Relaxed structures from a DFT study of these cases:
- Al vacancy in Cu3Al (Pmmn)
- interstitial Cu in Cu3Al (Pmmn)
- interstitial Al in Cu3Al (Pmmn)
- Cu on Al's site in Cu3Al (Pmmn)
- Cu vacancy in Cu3Al (Pmmn)
- Al on Cu's site in Cu3Al (Pmmn)

They can include metastable forms and reference structures, such as a clean host or a free molecule. Learned potentials proposed many of the starting structures, and made any amorphous part.

A periodic cell (Al48Cu143), relaxed in r2SCAN:
191
Lattice="0 -10.2791 -8.9549 0 -10.2791 8.9549 -12.5612 0 8.9549" pbc="T T T"
Cu 0 -12.851 -5.966
Al 0 -10.277 -5.973
Cu 0 -7.708 -5.959
Cu -2.093 -11.561 -5.216
Cu -2.094 -8.997 -5.212
Cu 0 -14.131 -3.737
Cu -4.19 -11.573 -3.743
Cu 0 -11.579 -3.739
Cu -4.19 -8.993 -3.742
Cu 0 -9.01 -3.743
Cu 0 -6.443 -3.734
Al -2.095 -12.851 -2.975
Cu -6.282 -10.28 -2.989
Cu -2.096 -10.284 -2.99
Al -2.093 -7.715 -2.984
Cu 0 -17.981 -1.484
Al 0 -15.417 -1.487
Cu 0 -12.851 -1.478
Cu -4.188 -12.849 -1.487
Al -8.376 -10.278 -1.501
Al -4.187 -10.278 -1.5
Al 0 -10.279 -1.501
Cu -4.182 -7.706 -1.494
Cu 0 -7.705 -1.496
Al 0 -5.108 -1.548
Cu 0 -2.55 -1.476
Cu -2.076 -3.861 -0.769
Cu -2.092 -16.698 -0.731
Cu -6.279 -14.138 -0.735
Cu -2.092 -14.137 -0.727
Cu -6.282 -11.558 -0.737
Cu -2.093 -11.557 -0.733
Cu -6.278 -8.998 -0.735
Cu -2.092 -8.997 -0.736
Cu -6.28 -6.421 -0.737
Cu -2.089 -6.418 -0.743
Cu 0 -19.264 0.737
Cu -4.188 -16.708 0.735
Cu -8.386 -14.127 0.721
Cu -4.182 -14.128 0.744
Cu -8.375 -11.567 0.734
Cu -4.187 -11.569 0.735
Cu 0 -11.562 0.738
Cu -8.373 -8.988 0.736
Cu -4.185 -8.99 0.736
Cu 0 -8.985 0.733
Cu -8.373 -6.429 0.735
Cu -4.185 -6.43 0.733
Cu 0 -6.422 0.721
Cu 0 -3.851 0.731
Cu -4.176 -3.848 0.721
Cu 0 -1.28 0.749
Cu 0 -16.703 0.753
Cu 0 -14.126 0.759
Al -2.094 -17.987 1.505
Cu -6.287 -15.417 1.484
Cu -2.089 -15.417 1.495
Al -10.47 -12.852 1.488
Al -6.286 -12.85 1.496
Al -2.089 -12.843 1.51
Cu -10.467 -10.279 1.489
Cu -6.276 -10.279 1.491
Cu -2.091 -10.278 1.493
Al -10.467 -7.707 1.505
Al -6.281 -7.708 1.501
Al -2.091 -7.707 1.498
Cu -6.274 -5.138 1.484
Cu -2.09 -5.137 1.478
Al -2.091 -2.572 1.488
Cu -4.184 -17.986 2.991
Al -8.377 -15.418 2.972
Al -4.193 -15.422 2.977
Al 0 -15.401 3.039
Cu -8.376 -12.85 2.984
Cu 0 -12.861 3.035
Cu -4.194 -12.847 2.988
Al -8.374 -10.278 2.978
Al -4.18 -10.283 2.983
Al 0 -10.283 2.983
Cu -8.377 -7.707 2.991
Cu -4.183 -7.712 2.988
Cu 0 -7.707 2.985
Al -8.369 -5.143 2.977
Al -4.185 -5.139 2.972
Al 0 -5.141 2.974
Cu -4.185 -2.571 2.984
Cu -6.283 -19.278 3.742
Cu -6.286 -16.699 3.74
Cu -2.086 -16.689 3.748
Cu -10.469 -14.14 3.74
Cu -6.278 -14.139 3.742
Cu -2.091 -14.141 3.74
Cu -10.468 -11.561 3.739
Cu -6.281 -11.559 3.742
Cu -10.468 -8.997 3.742
Cu -6.279 -8.999 3.742
Cu -2.09 -9.004 3.745
Cu -10.476 -6.41 3.748
Cu -6.276 -6.419 3.74
Cu -2.092 -6.42 3.741
Cu -6.283 -3.86 3.742
Cu -2.092 -3.861 3.74
Cu -6.28 -1.28 3.742
Cu -2.081 -11.574 3.752
Cu -8.376 -19.269 5.213
Cu -8.375 -16.707 5.212
Cu -4.192 -16.712 5.21
Cu -8.372 -14.13 5.212
Cu -4.171 -14.131 5.212
Cu -8.372 -11.573 5.212
Cu -4.18 -11.572 5.218
Cu 0 -11.56 5.223
Cu -8.372 -8.993 5.213
Cu -4.185 -8.989 5.213
Cu 0 -8.971 5.213
Cu -8.369 -6.433 5.21
Cu -4.186 -6.428 5.212
Cu 0 -6.421 5.216
Cu -8.39 -3.851 5.212
Cu -4.189 -3.851 5.212
Cu -8.381 -1.293 5.218
Cu -2.083 -15.426 5.949
Cu -10.478 -5.147 5.949
Al -10.468 -17.988 5.978
Al -6.283 -17.989 5.977
Cu -10.467 -15.418 5.971
Cu -6.277 -15.418 5.966
Al -10.466 -12.851 5.98
Al -6.273 -12.851 5.976
Al -2.041 -12.88 5.955
Cu -10.466 -10.284 5.965
Cu -6.279 -10.28 5.966
Cu -2.092 -10.283 5.968
Al -10.468 -7.715 5.971
Al -6.278 -7.71 5.977
Al -2.094 -7.709 5.978
Cu -6.284 -5.139 5.966
Cu -2.094 -5.139 5.971
Al -10.52 -2.601 5.955
Al -6.288 -2.572 5.976
Cu -8.376 -17.988 7.467
Al -8.373 -15.418 7.458
Al -4.188 -15.417 7.452
Cu -8.373 -12.849 7.468
Cu -4.18 -12.845 7.459
Al -8.374 -10.278 7.455
Al -4.186 -10.278 7.454
Al 0 -10.27 7.457
Cu -8.38 -7.706 7.461
Cu -4.185 -7.709 7.467
Al -8.374 -5.138 7.452
Al -4.188 -5.139 7.458
Cu -8.381 -2.566 7.459
Cu -10.468 -19.277 8.222
Cu -10.469 -16.698 8.223
Cu -10.469 -14.137 8.228
Cu -6.282 -14.138 8.22
Cu -10.468 -11.557 8.222
Cu -6.279 -11.558 8.218
Cu -2.093 -11.559 8.213
Cu -10.469 -8.997 8.219
Cu -6.283 -8.998 8.22
Cu -2.093 -8.998 8.222
Cu -10.473 -6.418 8.212
Cu -6.281 -6.421 8.218
Cu -10.485 -3.861 8.186
Cu -10.468 -1.28 8.213
Cu -8.379 -14.128 9.699
Cu -8.374 -11.569 9.69
Cu -4.187 -11.567 9.689
Cu -8.377 -8.99 9.691
Cu -4.188 -8.988 9.691
Cu -8.376 -6.43 9.687
Cu -10.471 -10.278 10.448
Cu -6.285 -10.279 10.445
Cu -2.094 -10.279 10.444
Cu -10.471 -5.137 10.433
Cu -10.472 -15.417 10.45
Al -10.473 -12.843 10.465
Al -6.276 -12.85 10.451
Al -10.471 -7.707 10.453
Al -6.28 -7.708 10.456
Cu -8.368 -12.847 11.943
Al -8.381 -10.283 11.938
Al -4.188 -10.278 11.932
Cu -8.378 -7.712 11.943
Cu -10.47 -14.141 12.695
Cu -10.48 -11.574 12.707
Cu -10.471 -9.004 12.7
Cu -10.469 -6.42 12.695
Cu -10.47 -10.283 14.923

A periodic cell (Al49Cu143), relaxed in r2SCAN:
192
Lattice="0 -10.2791 -8.9549 0 -10.2791 8.9549 -12.5612 0 8.9549" pbc="T T T"
Cu 0 -12.849 -5.986
Al 0 -10.271 -5.968
Cu 0 -7.702 -5.96
Cu -2.092 -11.561 -5.215
Cu -2.095 -9.002 -5.213
Cu 0 -14.125 -3.749
Cu -4.184 -11.57 -3.745
Cu 0 -11.573 -3.749
Cu -4.186 -8.992 -3.743
Cu 0 -8.991 -3.74
Cu 0 -6.43 -3.745
Al -2.093 -12.849 -2.976
Cu -6.275 -10.278 -2.991
Cu -2.092 -10.282 -2.989
Al -2.093 -7.713 -2.978
Cu 0 -17.952 -1.484
Al 0 -15.404 -1.499
Cu -4.187 -12.849 -1.488
Cu 0 -12.849 -1.49
Al -8.369 -10.274 -1.503
Al -4.186 -10.283 -1.5
Al 0 -10.294 -1.499
Cu -4.189 -7.714 -1.489
Cu 0 -7.746 -1.484
Al 0 -5.241 -1.49
Al 0 -2.57 -1.4
Cu -2.089 -3.871 -0.752
Cu -2.095 -16.689 -0.733
Cu -6.282 -14.138 -0.737
Cu -2.094 -14.135 -0.731
Cu -6.282 -11.559 -0.737
Cu -2.094 -11.563 -0.731
Cu -6.279 -8.999 -0.737
Cu -2.095 -9.009 -0.733
Cu -6.282 -6.42 -0.737
Cu -2.104 -6.435 -0.731
Cu 0 -19.238 0.748
Cu -4.188 -16.706 0.736
Cu 0 -16.691 0.743
Cu -8.378 -14.13 0.731
Cu -4.189 -14.127 0.736
Cu 0 -14.123 0.741
Cu -8.378 -11.567 0.731
Cu -4.189 -11.57 0.736
Cu 0 -11.574 0.741
Cu -8.372 -8.987 0.736
Cu -4.188 -8.992 0.736
Cu 0 -9.007 0.743
Cu 0 -6.46 0.748
Cu -8.374 -6.427 0.736
Cu -4.19 -6.431 0.736
Cu -4.183 -3.851 0.731
Cu 0 -3.887 0.745
Cu 0 -1.253 0.745
Al -2.096 -17.983 1.504
Cu -6.283 -15.418 1.486
Cu -2.095 -15.415 1.493
Al -10.469 -12.849 1.492
Al -6.283 -12.849 1.497
Al -2.094 -12.849 1.505
Cu -10.467 -10.276 1.486
Cu -6.283 -10.279 1.486
Cu -2.095 -10.283 1.493
Al -10.465 -7.704 1.504
Al -6.281 -7.709 1.499
Al -2.096 -7.715 1.504
Cu -6.279 -5.139 1.486
Cu -2.094 -5.143 1.486
Al -2.092 -2.57 1.492
Cu -4.19 -17.989 2.99
Al -8.376 -15.418 2.976
Al -4.19 -15.42 2.976
Al 0 -15.414 2.988
Cu -8.378 -12.849 2.983
Cu -4.188 -12.849 2.991
Cu 0 -12.849 3.004
Al -8.376 -10.28 2.976
Al -4.19 -10.278 2.976
Al 0 -10.284 2.988
Cu -8.371 -7.71 2.99
Cu -4.19 -7.709 2.99
Cu 0 -7.716 2.995
Al -8.372 -5.141 2.976
Al -4.185 -5.139 2.976
Al 0 -5.148 2.987
Cu -4.183 -2.57 2.983
Cu -6.28 -19.279 3.741
Cu -6.281 -16.698 3.741
Cu -2.097 -16.703 3.742
Cu -10.469 -14.137 3.74
Cu -6.287 -14.138 3.737
Cu -2.093 -14.146 3.741
Cu -10.469 -11.561 3.74
Cu -6.287 -11.56 3.737
Cu -2.093 -11.552 3.741
Cu -10.466 -9.002 3.742
Cu -6.281 -9 3.741
Cu -2.097 -8.995 3.742
Cu -10.464 -6.424 3.742
Cu -6.28 -6.419 3.741
Cu -2.095 -6.417 3.742
Cu -6.274 -3.859 3.737
Cu -2.092 -3.857 3.74
Cu -6.274 -1.281 3.737
Cu -8.373 -19.265 5.213
Cu -8.375 -16.706 5.212
Cu -4.188 -16.712 5.213
Cu -8.377 -14.127 5.21
Cu -4.207 -14.139 5.207
Cu -8.377 -11.57 5.21
Cu -4.207 -11.559 5.207
Cu -8.375 -8.992 5.212
Cu -4.188 -8.986 5.213
Cu 0 -8.989 5.21
Cu -8.373 -6.433 5.213
Cu -4.186 -6.427 5.212
Cu 0 -6.427 5.215
Cu -8.355 -3.86 5.207
Cu -4.184 -3.848 5.21
Cu -8.355 -1.28 5.207
Cu 0 -14.114 5.257
Cu 0 -11.584 5.257
Al -2.16 -12.849 5.928
Al -10.401 -2.57 5.928
Al -10.468 -17.985 5.977
Al -6.281 -17.988 5.974
Cu -10.469 -15.416 5.966
Cu -6.286 -15.42 5.964
Cu -2.097 -15.423 5.963
Al -10.468 -12.849 5.979
Al -6.286 -12.849 5.976
Cu -10.469 -10.282 5.966
Cu -6.286 -10.278 5.964
Cu -2.097 -10.274 5.963
Al -10.468 -7.713 5.977
Al -6.281 -7.709 5.974
Al -2.093 -7.706 5.977
Cu -10.465 -5.144 5.963
Cu -6.275 -5.141 5.964
Cu -2.092 -5.137 5.966
Al -6.275 -2.57 5.976
Cu -8.373 -17.983 7.466
Al -8.375 -15.414 7.455
Al -4.192 -15.424 7.452
Cu -8.374 -12.849 7.467
Cu -4.188 -12.849 7.466
Al -8.375 -10.283 7.455
Al -4.192 -10.274 7.452
Al 0 -10.177 7.465
Cu -8.373 -7.714 7.466
Cu -4.189 -7.704 7.466
Al -8.369 -5.145 7.452
Al -4.186 -5.135 7.455
Cu -8.373 -2.57 7.466
Cu -10.457 -19.263 8.224
Cu -10.466 -16.689 8.222
Cu -10.467 -14.135 8.224
Cu -6.279 -14.138 8.218
Cu -10.467 -11.563 8.224
Cu -6.279 -11.559 8.218
Cu -2.089 -11.548 8.203
Cu -10.466 -9.009 8.222
Cu -6.282 -8.999 8.218
Cu -2.104 -8.984 8.224
Cu -10.457 -6.435 8.224
Cu -6.279 -6.42 8.218
Cu -10.473 -3.871 8.203
Cu -10.473 -1.269 8.203
Cu -8.373 -14.127 9.691
Cu -8.373 -11.57 9.691
Cu -4.183 -11.567 9.686
Cu -8.374 -8.992 9.69
Cu -4.19 -8.987 9.691
Cu -8.372 -6.431 9.691
Cu -10.467 -15.415 10.448
Cu -10.467 -10.283 10.448
Cu -6.279 -10.279 10.441
Cu -2.094 -10.276 10.441
Cu -10.467 -5.143 10.441
Al -10.467 -12.849 10.46
Al -6.278 -12.849 10.452
Al -10.465 -7.715 10.459
Al -6.281 -7.709 10.454
Cu -8.373 -12.849 11.946
Al -8.372 -10.278 11.931
Al -4.185 -10.28 11.931
Cu -8.371 -7.709 11.945
Cu -10.468 -14.146 12.695
Cu -10.468 -11.552 12.695
Cu -10.464 -8.995 12.697
Cu -10.466 -6.417 12.697
Cu -10.465 -10.274 14.917

A periodic cell (Al49Cu143), relaxed in r2SCAN:
192
Lattice="0 -10.2791 -8.9549 0 -10.2791 8.9549 -12.5612 0 8.9549" pbc="T T T"
Cu 0 -12.848 -5.968
Al 0 -10.282 -5.974
Cu 0 -7.721 -5.962
Cu -2.094 -11.559 -5.211
Cu -2.093 -9 -5.211
Cu 0 -14.129 -3.749
Cu -4.186 -11.567 -3.741
Cu 0 -11.571 -3.744
Cu -4.184 -8.986 -3.74
Cu 0 -8.991 -3.736
Cu 0 -6.42 -3.74
Al -2.093 -12.849 -2.979
Cu -6.275 -10.275 -2.987
Cu -2.092 -10.278 -2.988
Al -2.091 -7.705 -2.975
Cu -2.079 -5.12 -2.969
Cu 0 -17.995 -1.501
Al 0 -15.42 -1.517
Cu 0 -12.85 -1.5
Cu -4.187 -12.848 -1.489
Al -8.374 -10.279 -1.498
Al -4.185 -10.279 -1.498
Al 0 -10.288 -1.497
Cu -4.188 -7.709 -1.487
Cu 0 -7.726 -1.479
Cu 0 -2.592 -1.52
Al 0 -5.188 -1.417
Cu -2.097 -16.701 -0.744
Cu -6.276 -14.14 -0.733
Cu -2.097 -14.14 -0.743
Cu -6.275 -11.555 -0.733
Cu -2.094 -11.561 -0.736
Cu -6.281 -8.997 -0.734
Cu -2.094 -9.003 -0.733
Cu -6.28 -6.42 -0.735
Cu -2.103 -6.425 -0.728
Cu -2.096 -3.854 -0.726
Cu 0 -19.274 0.735
Cu -4.189 -16.711 0.733
Cu 0 -16.727 0.697
Cu -8.374 -14.13 0.741
Cu -4.189 -14.128 0.734
Cu 0 -14.132 0.703
Cu -8.372 -11.567 0.741
Cu -4.186 -11.569 0.737
Cu 0 -11.577 0.732
Cu -8.375 -8.989 0.736
Cu -4.189 -8.99 0.737
Cu 0 -9.004 0.745
Cu -8.372 -6.432 0.733
Cu -4.19 -6.43 0.739
Cu -4.187 -3.851 0.741
Cu 0 -3.843 0.74
Cu 0 -1.293 0.731
Cu 0 -6.451 0.76
Al -2.092 -17.988 1.5
Cu -6.28 -15.419 1.49
Cu -2.107 -15.421 1.475
Al -2.095 -12.852 1.495
Al -10.465 -12.849 1.506
Al -6.281 -12.85 1.5
Cu -10.468 -10.279 1.492
Cu -6.28 -10.278 1.489
Cu -2.095 -10.283 1.49
Al -10.469 -7.709 1.5
Al -6.282 -7.709 1.501
Al -2.097 -7.714 1.502
Cu -6.281 -5.14 1.49
Cu -2.093 -5.141 1.49
Al -2.096 -2.57 1.506
Cu -2.093 0 1.492
Al 0 -15.471 2.865
Cu -4.184 -17.986 2.991
Al -8.373 -15.417 2.981
Al -4.189 -15.42 2.975
Cu 0 -12.873 2.964
Cu -8.373 -12.848 2.992
Cu -4.187 -12.849 2.989
Al -8.376 -10.277 2.98
Al -4.187 -10.278 2.977
Al 0 -10.296 2.984
Cu -8.377 -7.707 2.991
Cu -4.189 -7.709 2.991
Cu 0 -7.718 2.993
Al -8.373 -5.141 2.975
Al -4.188 -5.138 2.981
Al 0 -5.139 2.978
Cu -4.189 -2.569 2.992
Cu -6.279 -19.277 3.743
Cu -6.278 -16.698 3.744
Cu -2.09 -16.698 3.744
Cu -10.467 -14.139 3.743
Cu -6.279 -14.138 3.743
Cu -2.091 -14.145 3.745
Cu -10.467 -11.559 3.744
Cu -6.284 -11.558 3.74
Cu -2.096 -11.563 3.745
Cu -10.468 -9 3.744
Cu -6.283 -8.998 3.743
Cu -2.094 -9.001 3.739
Cu -10.471 -6.419 3.744
Cu -6.284 -6.419 3.744
Cu -2.095 -6.419 3.739
Cu -6.282 -3.859 3.743
Cu -2.095 -3.86 3.743
Cu -6.277 -1.279 3.74
Cu -8.371 -19.265 5.213
Cu -8.371 -16.706 5.213
Cu -4.18 -16.703 5.217
Cu -8.373 -14.128 5.214
Cu -4.188 -14.129 5.214
Al 0 -14.131 5.17
Cu -8.376 -11.567 5.214
Cu -4.207 -11.557 5.208
Cu 0 -11.582 5.221
Cu -8.377 -8.986 5.215
Cu -4.19 -8.986 5.213
Cu 0 -8.991 5.211
Cu -8.381 -6.424 5.217
Cu -4.19 -6.427 5.213
Cu 0 -6.429 5.207
Cu -8.373 -3.85 5.214
Cu -4.188 -3.849 5.214
Cu -8.354 -1.278 5.208
Al -10.467 -17.985 5.97
Al -6.278 -17.986 5.977
Cu -10.465 -15.418 5.962
Cu -6.278 -15.417 5.967
Al -10.468 -12.849 5.975
Al -6.285 -12.848 5.977
Al -2.17 -12.801 6.011
Cu -10.469 -10.278 5.967
Cu -6.286 -10.275 5.968
Cu -2.095 -10.267 5.964
Al -10.47 -7.705 5.98
Al -6.283 -7.707 5.977
Al -2.094 -7.706 5.97
Cu -10.482 -5.12 5.986
Cu -6.284 -5.138 5.967
Cu -2.096 -5.139 5.962
Al -6.276 -2.569 5.977
Al -10.391 -2.522 6.011
Cu -8.373 -17.989 7.465
Al -8.373 -15.419 7.454
Al -4.189 -15.417 7.462
Cu -8.374 -12.848 7.466
Cu -4.211 -12.847 7.485
Al -8.377 -10.279 7.457
Al -4.188 -10.279 7.457
Al 0 -10.284 7.456
Cu -8.374 -7.709 7.468
Cu -4.188 -7.71 7.465
Al -8.372 -5.138 7.462
Al -4.188 -5.14 7.454
Cu -8.351 -2.568 7.485
Cu -10.468 -19.277 8.219
Cu -10.464 -16.701 8.211
Cu -10.464 -14.14 8.212
Cu -6.285 -14.14 8.222
Cu -10.468 -11.561 8.219
Cu -6.286 -11.555 8.222
Cu -2.094 -11.554 8.232
Cu -10.467 -9.003 8.222
Cu -6.281 -8.997 8.221
Cu -2.093 -8.998 8.219
Cu -10.458 -6.425 8.227
Cu -6.281 -6.42 8.22
Cu -10.465 -3.854 8.229
Cu -10.468 -1.275 8.232
Cu -8.373 -14.128 9.689
Cu -8.375 -11.569 9.692
Cu -4.19 -11.567 9.696
Cu -8.372 -8.99 9.692
Cu -4.186 -8.989 9.691
Cu -8.372 -6.43 9.694
Cu -10.454 -15.421 10.429
Cu -10.466 -10.283 10.445
Cu -6.281 -10.278 10.444
Cu -10.468 -5.141 10.445
Al -10.466 -12.852 10.45
Al -6.281 -12.85 10.454
Al -10.464 -7.714 10.457
Al -6.279 -7.709 10.456
Cu -8.375 -12.849 11.944
Al -8.374 -10.278 11.932
Al -4.186 -10.277 11.935
Cu -8.372 -7.709 11.945
Cu -10.471 -14.145 12.7
Cu -10.465 -11.563 12.7
Cu -10.467 -9.001 12.694
Cu -10.467 -6.419 12.694
Cu -10.467 -10.267 14.919

A periodic cell (Al47Cu145), relaxed in r2SCAN:
192
Lattice="0 -10.2791 -8.9549 0 -10.2791 8.9549 -12.5612 0 8.9549" pbc="T T T"
Cu 0 -12.845 -5.968
Al 0 -10.279 -5.976
Cu 0 -7.713 -5.968
Cu -2.092 -11.559 -5.217
Cu -2.092 -8.999 -5.217
Cu 0 -14.126 -3.741
Cu -4.186 -11.57 -3.744
Cu 0 -11.568 -3.739
Cu -4.186 -8.988 -3.744
Cu 0 -8.99 -3.739
Cu 0 -6.432 -3.741
Al -2.094 -12.85 -2.979
Cu -6.279 -10.279 -2.99
Cu -2.093 -10.279 -2.992
Al -2.094 -7.708 -2.979
Cu 0 -18.005 -1.491
Al 0 -15.427 -1.499
Cu 0 -12.85 -1.486
Cu -4.187 -12.85 -1.489
Al -8.373 -10.279 -1.5
Al -4.188 -10.279 -1.5
Al 0 -10.279 -1.496
Cu -4.187 -7.709 -1.489
Cu 0 -7.708 -1.486
Al 0 -5.131 -1.499
Cu 0 -2.554 -1.491
Cu -2.092 -16.702 -0.736
Cu -6.281 -14.138 -0.735
Cu -2.092 -14.14 -0.735
Cu -6.28 -11.559 -0.735
Cu -2.093 -11.56 -0.737
Cu -6.28 -8.999 -0.735
Cu -2.093 -8.998 -0.737
Cu -6.281 -6.42 -0.735
Cu -2.092 -6.418 -0.735
Cu -2.092 -3.856 -0.736
Cu 0 -19.284 0.723
Cu -4.186 -16.709 0.735
Cu 0 -16.717 0.732
Cu -8.375 -14.128 0.735
Cu -4.187 -14.129 0.735
Cu 0 -14.133 0.736
Cu -8.375 -11.569 0.733
Cu -4.186 -11.569 0.736
Cu 0 -11.571 0.741
Cu -8.375 -8.99 0.733
Cu -4.186 -8.989 0.736
Cu 0 -8.987 0.741
Cu -8.375 -6.43 0.735
Cu -4.187 -6.429 0.735
Cu 0 -6.425 0.736
Cu -4.186 -3.849 0.735
Cu 0 -3.842 0.732
Cu 0 -1.274 0.723
Al -2.092 -17.991 1.494
Cu -6.281 -15.419 1.489
Cu -2.093 -15.42 1.488
Al -2.093 -12.85 1.5
Al -10.47 -12.846 1.494
Al -6.281 -12.849 1.5
Cu -10.47 -10.279 1.48
Cu -6.281 -10.279 1.488
Cu -2.092 -10.279 1.488
Al -10.47 -7.712 1.494
Al -6.281 -7.709 1.5
Al -2.093 -7.708 1.5
Cu -6.281 -5.14 1.489
Cu -2.093 -5.138 1.488
Al -2.092 -2.567 1.494
Cu -4.186 -17.988 2.988
Al -8.375 -15.42 2.978
Al -4.186 -15.418 2.978
Al 0 -15.422 2.974
Cu -8.376 -12.85 2.988
Cu -4.186 -12.848 2.99
Cu 0 -12.847 2.997
Al -8.374 -10.279 2.976
Al -4.187 -10.279 2.979
Al 0 -10.279 2.988
Cu -8.376 -7.708 2.988
Cu -4.186 -7.71 2.99
Cu 0 -7.711 2.997
Al -8.375 -5.139 2.978
Al -4.186 -5.14 2.978
Al 0 -5.136 2.974
Cu -4.186 -2.571 2.988
Cu -6.28 -19.278 3.741
Cu -6.281 -16.699 3.743
Cu -2.093 -16.698 3.741
Cu -10.469 -14.139 3.741
Cu -6.281 -14.139 3.743
Cu -2.093 -14.136 3.744
Cu -10.469 -11.559 3.738
Cu -6.281 -11.559 3.741
Cu -2.091 -11.558 3.744
Cu -10.469 -8.999 3.738
Cu -6.281 -8.999 3.741
Cu -2.091 -9 3.744
Cu -10.469 -6.419 3.741
Cu -6.281 -6.419 3.743
Cu -2.093 -6.422 3.744
Cu -6.281 -3.86 3.743
Cu -2.093 -3.86 3.741
Cu -6.28 -1.28 3.741
Cu -8.375 -19.27 5.214
Cu -8.375 -16.71 5.214
Cu -4.186 -16.707 5.213
Cu -8.375 -14.13 5.213
Cu -4.187 -14.127 5.214
Cu 0 -14.134 5.209
Cu -8.376 -11.57 5.211
Cu -4.186 -11.567 5.214
Cu 0 -11.564 5.231
Cu -8.376 -8.988 5.211
Cu -4.186 -8.991 5.214
Cu 0 -8.994 5.231
Cu -8.375 -6.428 5.213
Cu -4.187 -6.431 5.214
Cu 0 -6.424 5.209
Cu -4.186 -3.851 5.213
Cu -8.375 -3.848 5.214
Cu -8.375 -1.288 5.214
Al -10.47 -17.994 5.98
Al -6.281 -17.989 5.977
Cu -10.469 -15.421 5.967
Cu -6.281 -15.419 5.968
Cu -2.092 -15.416 5.967
Al -10.468 -12.85 5.976
Al -6.28 -12.848 5.977
Al -2.091 -12.843 5.98
Cu -10.468 -10.279 5.963
Cu -6.283 -10.279 5.965
Cu -2.085 -10.279 5.974
Al -10.468 -7.708 5.976
Al -6.28 -7.71 5.977
Al -2.091 -7.715 5.98
Cu -10.469 -5.137 5.967
Cu -6.281 -5.14 5.968
Cu -2.092 -5.142 5.967
Al -10.47 -2.564 5.98
Al -6.281 -2.569 5.977
Cu -8.375 -17.99 7.467
Al -8.375 -15.42 7.456
Al -4.186 -15.417 7.456
Cu -8.375 -12.85 7.466
Cu -4.187 -12.847 7.467
Al -8.374 -10.279 7.455
Al -4.188 -10.279 7.455
Cu 0 -10.279 7.451
Cu -8.375 -7.709 7.466
Cu -4.187 -7.711 7.467
Al -8.375 -5.138 7.456
Al -4.186 -5.141 7.456
Cu -8.375 -2.568 7.467
Cu -10.477 -19.285 8.214
Cu -10.469 -16.702 8.218
Cu -10.469 -14.14 8.22
Cu -6.281 -14.138 8.22
Cu -10.468 -11.56 8.218
Cu -6.281 -11.559 8.22
Cu -2.084 -11.552 8.214
Cu -10.468 -8.998 8.218
Cu -6.281 -8.999 8.22
Cu -2.084 -9.006 8.214
Cu -10.469 -6.418 8.22
Cu -6.281 -6.42 8.22
Cu -10.469 -3.856 8.218
Cu -10.477 -1.273 8.214
Cu -8.374 -14.129 9.69
Cu -8.375 -11.569 9.691
Cu -4.186 -11.569 9.688
Cu -8.375 -8.989 9.691
Cu -4.186 -8.99 9.688
Cu -8.374 -6.429 9.69
Cu -10.468 -15.42 10.443
Cu -10.469 -10.279 10.443
Cu -6.281 -10.279 10.443
Cu -2.091 -10.279 10.435
Cu -10.468 -5.138 10.443
Al -10.468 -12.85 10.455
Al -6.281 -12.849 10.455
Al -10.468 -7.708 10.455
Al -6.281 -7.709 10.455
Cu -8.375 -12.848 11.944
Al -8.375 -10.279 11.934
Al -4.187 -10.279 11.931
Cu -8.375 -7.71 11.944
Cu -10.469 -14.136 12.699
Cu -10.47 -11.558 12.699
Cu -10.47 -9 12.699
Cu -10.469 -6.422 12.699
Cu -10.477 -10.279 14.929
